Relaxed surfaces of Mg3S2SeO12 (Pnma)

Miller indices refer to the conventional cell with roughly a = 8.7 Å, b = 20.1 Å, c = 4.8 Å. A slab's termination, or an adsorbate's site, needn't be the most stable one. Unless it was free, the lattice is the bulk crystal's, which may come from another functional.

A (130) slab (24 Mg, 96 O, 16 S and 8 Se atoms), relaxed in r2SCAN with the first 68 atoms held:
144
Lattice="4.7997 0 0 0 33.0566 0 0 0 25.8667" pbc="T T F"
O 4.073 12.693 10.735
O 3.653 9.71 10.93
O 3.653 20.731 10.928
O 2.596 4.399 11.049
O 2.664 15.283 10.977
O 3.926 31.785 10.956
O 2.596 26.407 11.087
S 2.251 10.098 11.238
O 3.127 17.848 11.199
S 2.251 21.129 11.221
Se 2.34 32.149 11.235
O 3.214 6.696 11.292
O 3.244 28.695 11.292
Mg 2.377 2.367 11.583
Mg 0 7.842 11.605
Mg 2.423 13.316 11.626
Mg 4.776 18.872 11.565
Mg 2.4 24.37 11.605
Mg 0.023 29.868 11.644
O 1.586 8.987 11.917
O 1.556 20.044 11.918
S 2.549 5.585 11.972
Se 2.459 16.591 11.975
S 2.549 27.61 11.989
O 1.673 30.892 12.01
O 2.204 22.332 12.122
O 2.135 0.4 12.232
O 2.204 11.284 12.16
O 1.146 5.973 12.279
O 0.874 16.955 12.253
O 1.146 28.009 12.282
O 0.727 2.99 12.474
O 0.814 24.973 12.627
O 0.844 13.965 12.664
O 3.244 5.199 13.203
O 3.214 27.248 13.24
O 3.127 16.174 13.392
O 3.273 2.209 13.614
O 3.546 13.191 13.587
O 4.535 18.765 13.634
O 3.546 24.212 13.585
O 4.604 7.88 13.707
O 4.604 29.889 13.745
Se 0.059 2.574 13.892
O 3.985 10.178 13.949
S 0.149 13.579 13.895
O 4.073 21.329 13.856
S 0.149 24.611 13.878
O 3.956 32.177 13.949
Mg 0.023 5.848 14.241
Mg 2.423 22.353 14.223
Mg 2.377 0.293 14.301
Mg 2.4 11.323 14.262
Mg 4.776 16.797 14.283
Mg 0 27.851 14.262
S 4.65 9.067 14.629
O 0.814 12.468 14.574
Se 4.74 20.072 14.632
O 0.844 23.526 14.575
S 4.65 31.092 14.646
O 0.727 1.316 14.667
O 0.196 14.766 14.817
O 0.196 25.814 14.779
O 0.264 3.881 14.889
O 1.254 9.455 14.936
O 1.526 20.437 14.91
O 1.254 31.49 14.939
O 1.673 6.472 15.131
O 0.689 29.337 6.987
O 0.788 18.356 7.244
O 0.79 7.452 7.277
O 3.363 28.2 8.248
O 3.739 6.253 8.306
O 4.551 11.656 8.349
O 3.701 17.257 8.32
Se 0.11 28.735 8.351
O 4.593 0.826 8.464
S 0.291 6.818 8.46
O 4.005 14.264 8.462
S 0.255 17.821 8.459
O 4.61 22.836 8.493
O 3.962 3.156 8.627
O 3.935 25.144 8.588
Mg 2.778 4.693 9.028
O 1.139 5.755 9.037
Mg 2.7 15.672 8.97
Mg 2.588 26.543 9.036
O 1.091 16.788 9.122
O 0.897 27.503 9.106
Mg 4.762 32.011 9.12
Mg 4.715 9.89 9.185
Mg 4.701 20.996 9.196
S 4.628 2.036 9.328
Se 4.718 13.028 9.262
S 4.642 24.079 9.314
O 0.198 7.928 9.543
O 1.49 13.431 9.55
O 0.162 18.996 9.473
O 0.135 30.026 9.475
O 1.238 24.495 9.611
O 1.213 2.416 9.672
O 1.774 32.465 9.741
O 1.652 21.47 9.932
O 1.627 10.457 9.965
O 3.899 1.699 10.571
O 3.967 23.776 10.594
O 1.499 17.465 15.295
O 1.567 28.445 15.272
O 4.027 8.707 15.902
O 4.052 30.751 15.935
O 4.174 19.756 16.126
O 3.613 16.748 16.195
O 3.89 5.734 16.317
O 2.597 11.236 16.324
O 3.638 27.726 16.256
O 2.562 0.168 16.393
O 2.535 22.195 16.391
S 2.228 17.128 16.539
Se 2.319 6.137 16.605
S 2.242 28.142 16.552
O 3.491 2.377 16.745
Mg 2.315 9.274 16.682
Mg 2.362 20.21 16.747
Mg 2.301 31.225 16.671
O 3.539 13.41 16.829
Mg 0.378 14.472 16.839
O 3.297 24.718 16.76
Mg 0.188 25.678 16.831
Mg 0.3 3.493 16.897
O 1.563 16.009 17.239
O 1.535 27.077 17.279
S 2.655 1.343 17.408
O 1.606 4.901 17.404
S 2.691 12.346 17.407
O 2.193 18.338 17.403
O 2.211 29.385 17.373
O 1.302 1.907 17.547
O 2.151 7.508 17.518
Se 2.51 23.486 17.516
O 1.339 12.912 17.56
O 0.963 24.021 17.619
O 3.187 0.808 18.623
O 3.19 11.712 18.59
O 3.089 22.884 18.88

A (120) slab (24 Mg, 96 O, 16 S and 8 Se atoms), relaxed in r2SCAN with the first 94 atoms held:
144
Lattice="4.7997 0 0 0 26.6295 0 0 0 31.0445" pbc="T T F"
O 2.664 5.627 11.445
O 3.273 18.919 11.419
S 4.65 14.623 11.598
O 3.244 21.931 11.613
Mg 2.423 3.57 11.688
O 1.586 11.912 11.697
Mg 2.377 16.904 11.71
O 2.204 1.472 11.806
Se 0.059 19.221 11.764
O 1.254 14.955 11.964
O 3.127 8.096 12.174
O 0.727 17.834 12.273
O 3.653 10.975 12.483
O 4.604 24.457 12.642
Se 2.459 6.709 12.683
Mg 4.776 9.026 12.737
O 0.844 3.999 12.835
S 2.251 11.307 12.85
O 3.985 14.018 12.751
Mg 0.023 22.36 12.76
O 0.874 7.011 13.029
O 0.264 20.303 13.003
O 3.985 0.031 13.338
O 1.556 10.104 13.317
O 3.546 3.056 13.585
O 2.596 16.505 13.773
O 1.673 22.793 13.757
S 4.65 25.436 13.783
Mg 2.4 1.091 13.873
Mg 2.4 14.406 13.873
S 0.149 3.375 13.964
O 3.127 6.018 13.989
O 2.204 12.306 13.973
O 1.254 25.755 14.161
O 0.814 2.151 14.408
O 3.244 18.707 14.429
O 4.535 8.508 14.743
O 3.926 21.8 14.717
S 2.549 17.504 14.896
O 3.956 24.812 14.911
Mg 4.776 6.451 14.986
O 0.814 14.793 14.995
Mg 0.023 19.785 15.009
O 0.196 4.354 15.104
Se 2.34 22.102 15.063
O 1.146 17.836 15.263
O 4.073 10.977 15.473
O 1.673 20.715 15.572
O 3.546 13.856 15.782
O 2.596 0.709 15.94
Se 4.74 9.59 15.982
Mg 2.423 11.907 16.036
O 3.214 16.899 16.049
O 1.556 6.88 16.133
S 0.149 14.188 16.148
Mg 2.377 25.241 16.058
O 1.526 9.892 16.327
O 2.135 23.184 16.301
O 3.214 2.912 16.637
O 0.844 12.986 16.615
O 3.653 5.937 16.883
S 2.549 1.688 17.081
O 4.604 19.386 17.071
O 0.727 25.674 17.055
Mg 0 3.972 17.171
Mg 0 17.287 17.171
S 2.251 6.256 17.262
O 4.073 8.899 17.288
O 0.196 15.187 17.272
O 1.146 2.007 17.46
O 1.586 5.032 17.706
O 3.956 21.588 17.728
O 2.664 11.389 18.042
O 3.273 24.682 18.016
O 3.244 1.064 18.21
S 4.65 20.385 18.195
Mg 2.423 9.332 18.285
O 1.586 17.674 18.294
Mg 2.377 22.666 18.307
O 2.204 7.235 18.403
Se 0.059 24.983 18.361
O 1.254 20.717 18.561
O 3.127 13.858 18.771
O 0.727 23.596 18.87
O 3.653 16.737 19.08
O 4.604 3.59 19.239
Se 2.459 12.471 19.28
Mg 4.776 14.788 19.334
O 3.985 19.78 19.348
Mg 0.023 1.493 19.357
O 0.844 9.761 19.432
S 2.251 17.069 19.447
O 0.874 12.773 19.626
O 0.264 26.065 19.6
O 2.615 11.624 6.954
O 1.84 15.976 7.317
O 4.026 13.501 7.613
S 3.121 12.412 8.026
O 2.666 18.539 8.099
Mg 0.539 14.773 8.32
Se 2.662 16.905 8.383
O 4.211 16.426 8.454
O 1.942 13.09 8.772
O 3.822 11.566 9.061
O 2.532 21.711 9.35
O 2.395 1.916 9.535
Mg 2.488 19.759 9.617
O 1.839 16.743 9.809
Mg 0.696 12.108 9.95
O 3.404 23.835 10.074
O 1.519 26.337 10.262
O 4.665 13.801 10.37
O 0.653 19.869 10.385
O 3.822 0.191 10.505
S 2.487 0.794 10.457
S 2.617 22.663 10.476
Mg 0.047 25.079 10.654
O 1.256 23.114 10.892
O 3.96 15.861 11.247
O 1.56 15.831 19.797
O 3.655 8.578 20.152
Mg 2.447 6.613 20.39
O 1.422 4.871 20.539
S 0.087 4.268 20.587
S 0.217 9.029 20.568
O 3.053 11.824 20.66
O 2.265 17.892 20.674
O 3.919 5.355 20.782
O 1.004 7.857 20.971
Mg 3.096 19.584 21.095
O 4.238 14.949 21.236
Mg 0.088 11.933 21.428
O 4.795 3.147 21.509
O 0.132 9.981 21.694
O 1.422 20.126 21.983
O 4.341 18.602 22.273
O 1.811 15.266 22.591
Se 0.262 14.787 22.661
Mg 2.939 16.919 22.724
O 0.267 13.154 22.946
S 0.721 19.28 23.018
O 1.626 18.191 23.431
O 4.24 15.716 23.727
O 0.215 20.068 24.09
